Relaxed structures: Fm-3m AgCl(111) on P4/mmm K2PdCl4(100)

8 cells of AgCl(111) on 4 of K2PdCl4(100), with [10-1] along [001]; the film is strained by +3.9% and +3.1% in the plane and −6.1% along its normal. The learned potential PET-MAD placed the film on the substrate, for up to three pairs of terminations. DFT then relaxed up to 6 Å on each side of the interface, with the rest of the substrate held and the rest of the film rigid, and the same atoms of each slab alone.

The interface (56 Ag, 104 Cl, 24 K and 12 Pd atoms), relaxed in r2SCAN+rVV10:
196
Lattice="-8.0222 0 0 0 -14.0085 0 0 0 53.76" pbc="T T F"
K -2.008 -7.004 6.63
K -2.008 0 6.63
Cl -0.001 -12.352 8.118
Cl -4.009 -12.348 8.119
Cl -4.018 -8.657 8.115
Cl -0.008 -8.661 8.116
Cl -4.009 -5.344 8.119
Cl -0.001 -5.348 8.118
Cl -4.018 -1.653 8.115
Cl -0.008 -1.656 8.116
Pd -4.025 -14.006 9.744
K -6.017 -10.504 9.734
Pd -8.006 -7.004 9.744
Pd -4.025 -7.002 9.744
K -6.017 -3.5 9.734
Pd -8.006 0.001 9.744
K -2.009 -10.503 9.814
K -2.009 -3.498 9.814
Cl -8.007 -12.372 11.389
Cl -4.025 -12.37 11.39
Cl -8.008 -8.642 11.39
Cl -4.026 -8.64 11.389
Cl -8.007 -5.367 11.389
Cl -4.025 -5.366 11.39
Cl -8.008 -1.637 11.39
Cl -4.026 -1.636 11.389
K -6.017 -7.004 13.241
K -2.006 -7.004 13.241
K -6.017 0 13.241
K -2.006 0 13.241
Cl -4.011 -12.371 15.106
Cl 0 -12.371 15.106
Cl -4.011 -8.641 15.106
Cl 0 -8.641 15.106
Cl -4.011 -5.367 15.106
Cl 0 -5.367 15.106
Cl -4.011 -1.637 15.106
Cl 0 -1.637 15.106
K -6.017 -10.506 16.744
K -2.006 -10.506 16.744
Pd -4.011 -7.004 16.744
Pd 0 -7.004 16.744
K -6.017 -3.502 16.744
K -2.006 -3.502 16.744
Pd -4.011 0 16.744
Pd 0 0 16.744
Cl -4.011 -12.371 18.381
Cl 0 -12.371 18.381
Cl -4.011 -8.641 18.381
Cl 0 -8.641 18.381
Cl -4.011 -5.367 18.381
Cl 0 -5.367 18.381
Cl -4.011 -1.637 18.381
Cl 0 -1.637 18.381
K -6.017 -7.004 20.246
K -2.006 -7.004 20.246
K -6.017 0 20.246
K -2.006 0 20.246
Cl -7.989 -12.38 22.124
Cl -4.05 -12.382 22.125
Cl -8.018 -8.653 22.12
Cl -4.027 -8.656 22.12
Cl -7.981 -5.376 22.124
Cl -4.041 -5.378 22.126
Cl -4.017 -1.651 22.121
Cl -8.009 -1.65 22.119
K -2.009 -10.546 23.631
K -2 -3.542 23.633
Pd -3.922 -7.019 23.761
Pd -0.084 -7.014 23.76
Pd -3.925 -0.012 23.761
Pd -0.087 -0.012 23.759
K -6.023 -10.503 23.866
K -6.007 -3.499 23.865
Cl -3.921 -12.374 25.398
Cl -0.102 -12.375 25.397
Cl -3.819 -8.671 25.388
Cl -0.202 -8.663 25.389
Cl -3.901 -5.375 25.399
Cl -0.08 -5.367 25.397
Cl -3.81 -1.661 25.391
Cl -0.192 -1.664 25.387
K -6.018 -7.295 26.998
K -6.019 -0.283 26.995
Ag -2.019 -12.248 27.301
Ag -1.986 -5.242 27.299
Ag -2.019 -8.05 27.38
Ag -1.987 -1.048 27.379
Cl -6.018 -10.128 28.565
Cl -6.066 -3.121 28.564
Cl -2.01 -10.193 28.761
Cl -2.054 -3.19 28.761
Cl -3.839 -13.636 28.873
Cl -0.181 -13.618 28.869
Cl -3.841 -6.619 28.873
Cl -0.183 -6.626 28.87
Ag -6.023 -12.356 30.077
Ag -6.027 -5.35 30.075
Ag -4.176 -2.057 30.149
Ag -7.903 -9.06 30.152
Ag -4.141 -9.052 30.153
Ag -7.938 -2.048 30.155
Ag -2.019 -12.516 30.608
Ag -2.018 -5.512 30.608
Cl -6.029 -7.725 31.691
Cl -6.029 -0.721 31.691
Cl -7.975 -11.303 31.758
Cl -4.084 -11.302 31.757
Cl -2.017 -7.963 31.753
Cl -7.977 -4.299 31.756
Cl -4.087 -4.298 31.758
Cl -2.014 -0.958 31.753
Ag -4.025 -13.671 33.233
Ag -0.014 -13.671 33.233
Ag -6.031 -10.168 33.233
Ag -2.02 -10.168 33.233
Ag -4.025 -6.666 33.233
Ag -0.014 -6.666 33.233
Ag -6.031 -3.164 33.233
Ag -2.02 -3.164 33.233
Cl -6.031 -12.503 34.724
Cl -2.02 -12.503 34.724
Cl -4.025 -9.001 34.724
Cl -0.014 -9.001 34.724
Cl -6.031 -5.499 34.724
Cl -2.02 -5.499 34.724
Cl -4.025 -1.997 34.724
Cl -0.014 -1.997 34.724
Ag -4.025 -11.336 36.216
Ag -0.014 -11.336 36.216
Ag -6.031 -7.834 36.216
Ag -2.02 -7.834 36.216
Ag -4.025 -4.332 36.216
Ag -0.014 -4.332 36.216
Ag -6.031 -0.829 36.216
Ag -2.02 -0.829 36.216
Cl -4.025 -13.671 37.708
Cl -0.014 -13.671 37.708
Cl -6.031 -10.168 37.708
Cl -2.02 -10.168 37.708
Cl -4.025 -6.666 37.708
Cl -0.014 -6.666 37.708
Cl -6.031 -3.164 37.708
Cl -2.02 -3.164 37.708
Ag -6.031 -12.503 39.2
Ag -2.02 -12.503 39.2
Ag -4.025 -9.001 39.2
Ag -0.014 -9.001 39.2
Ag -6.031 -5.499 39.2
Ag -2.02 -5.499 39.2
Ag -4.025 -1.997 39.2
Ag -0.014 -1.997 39.2
Cl -4.025 -11.336 40.692
Cl -0.014 -11.336 40.692
Cl -6.031 -7.834 40.692
Cl -2.02 -7.834 40.692
Cl -4.025 -4.332 40.692
Cl -0.014 -4.332 40.692
Cl -6.031 -0.829 40.692
Cl -2.02 -0.829 40.692
Ag -4.025 -13.671 42.184
Ag -0.014 -13.671 42.184
Ag -6.031 -10.168 42.184
Ag -2.02 -10.168 42.184
Ag -4.025 -6.666 42.184
Ag -0.014 -6.666 42.184
Ag -6.031 -3.164 42.184
Ag -2.02 -3.164 42.184
Cl -6.016 -12.505 43.65
Cl -4.01 -9.003 43.648
Cl -2.005 -5.501 43.65
Cl -8.021 -1.999 43.648
Cl -2.018 -12.488 43.732
Cl -0.011 -8.984 43.731
Cl -6.029 -5.483 43.732
Cl -4.022 -1.98 43.731
Ag -4.098 -11.299 45.229
Ag -2.09 -7.795 45.229
Ag -0.086 -4.295 45.229
Ag -6.102 -0.79 45.229
Ag -7.981 -11.38 45.312
Ag -5.963 -7.885 45.309
Ag -3.97 -4.376 45.312
Ag -1.952 -0.881 45.309
Cl -0.041 -13.683 46.732
Cl -6.056 -10.181 46.732
Cl -4.052 -6.678 46.732
Cl -2.045 -3.177 46.732
Cl -2.454 -9.928 47.047
Cl -6.465 -2.923 47.047
Cl -4.492 -13.41 47.079
Ag -2.149 -12.446 47.053
Ag -0.118 -8.903 47.055
Cl -0.481 -6.406 47.079
Ag -6.16 -5.442 47.053
Ag -4.129 -1.899 47.055

The strained slab of Fm-3m AgCl(111) alone (56 Ag and 56 Cl atoms), relaxed in r2SCAN+rVV10:
112
Lattice="-8.0222 0 0 0 -14.0085 0 0 0 33.6" pbc="T T F"
Cl -5.088 -10.453 7.282
Cl -1.081 -3.455 7.284
Ag -6.104 -8.31 7.567
Ag -2.09 -1.308 7.559
Cl -3.495 -13.391 7.767
Cl -7.514 -6.39 7.788
Ag -7.417 -11.027 8.007
Cl -1.629 -9.862 8.031
Ag -3.418 -4.021 7.995
Cl -5.646 -2.85 8.026
Cl -7.692 -13.664 8.064
Cl -3.681 -6.66 8.06
Ag -5.588 -12.847 9.343
Ag -1.797 -12.311 9.413
Ag -3.9 -9.077 9.384
Ag -1.595 -5.822 9.357
Ag -5.805 -5.306 9.414
Ag -7.915 -2.072 9.384
Ag -0.013 -8.703 9.631
Ag -4.027 -1.691 9.622
Cl -4.09 -11.363 10.943
Cl -0.076 -4.354 10.947
Cl -6.008 -7.885 10.981
Cl -2.002 -0.881 10.976
Cl -0.001 -11.352 11.086
Cl -4.009 -4.347 11.082
Cl -2.081 -7.87 11.155
Cl -6.093 -0.867 11.156
Ag -4.031 -13.689 12.542
Ag -0.02 -13.689 12.542
Ag -6.037 -10.187 12.542
Ag -2.026 -10.187 12.542
Ag -4.031 -6.685 12.542
Ag -0.02 -6.685 12.542
Ag -6.037 -3.183 12.542
Ag -2.026 -3.183 12.542
Cl -6.037 -12.521 14.034
Cl -2.026 -12.521 14.034
Cl -4.031 -9.019 14.034
Cl -0.02 -9.019 14.034
Cl -6.037 -5.517 14.034
Cl -2.026 -5.517 14.034
Cl -4.031 -2.015 14.034
Cl -0.02 -2.015 14.034
Ag -4.031 -11.354 15.526
Ag -0.02 -11.354 15.526
Ag -6.037 -7.852 15.526
Ag -2.026 -7.852 15.526
Ag -4.031 -4.35 15.526
Ag -0.02 -4.35 15.526
Ag -6.037 -0.848 15.526
Ag -2.026 -0.848 15.526
Cl -4.031 -13.689 17.018
Cl -0.02 -13.689 17.018
Cl -6.037 -10.187 17.018
Cl -2.026 -10.187 17.018
Cl -4.031 -6.685 17.018
Cl -0.02 -6.685 17.018
Cl -6.037 -3.183 17.018
Cl -2.026 -3.183 17.018
Ag -6.037 -12.521 18.51
Ag -2.026 -12.521 18.51
Ag -4.031 -9.019 18.51
Ag -0.02 -9.019 18.51
Ag -6.037 -5.517 18.51
Ag -2.026 -5.517 18.51
Ag -4.031 -2.015 18.51
Ag -0.02 -2.015 18.51
Cl -4.031 -11.354 20.002
Cl -0.02 -11.354 20.002
Cl -6.037 -7.852 20.002
Cl -2.026 -7.852 20.002
Cl -4.031 -4.35 20.002
Cl -0.02 -4.35 20.002
Cl -6.037 -0.848 20.002
Cl -2.026 -0.848 20.002
Ag -4.031 -13.689 21.493
Ag -0.02 -13.689 21.493
Ag -6.037 -10.187 21.493
Ag -2.026 -10.187 21.493
Ag -4.031 -6.685 21.493
Ag -0.02 -6.685 21.493
Ag -6.037 -3.183 21.493
Ag -2.026 -3.183 21.493
Cl -6.022 -12.524 22.959
Cl -2.024 -12.506 23.041
Cl -4.016 -9.021 22.958
Cl -0.017 -9.002 23.041
Cl -6.035 -5.502 23.041
Cl -2.011 -5.519 22.959
Cl -4.028 -1.998 23.041
Cl -0.005 -2.017 22.958
Ag -4.104 -11.318 24.539
Ag -2.096 -7.813 24.539
Ag -0.092 -4.313 24.539
Ag -6.107 -0.809 24.539
Ag -7.987 -11.399 24.622
Ag -5.969 -7.903 24.619
Ag -3.976 -4.395 24.622
Ag -1.958 -0.899 24.619
Cl -0.046 -13.701 26.042
Cl -6.062 -10.2 26.042
Cl -4.058 -6.697 26.042
Cl -2.051 -3.196 26.042
Cl -4.498 -13.428 26.389
Ag -2.155 -12.464 26.363
Cl -2.46 -9.946 26.356
Ag -0.124 -8.922 26.365
Cl -0.487 -6.424 26.389
Ag -6.166 -5.46 26.363
Cl -6.471 -2.942 26.356
Ag -4.135 -1.917 26.365
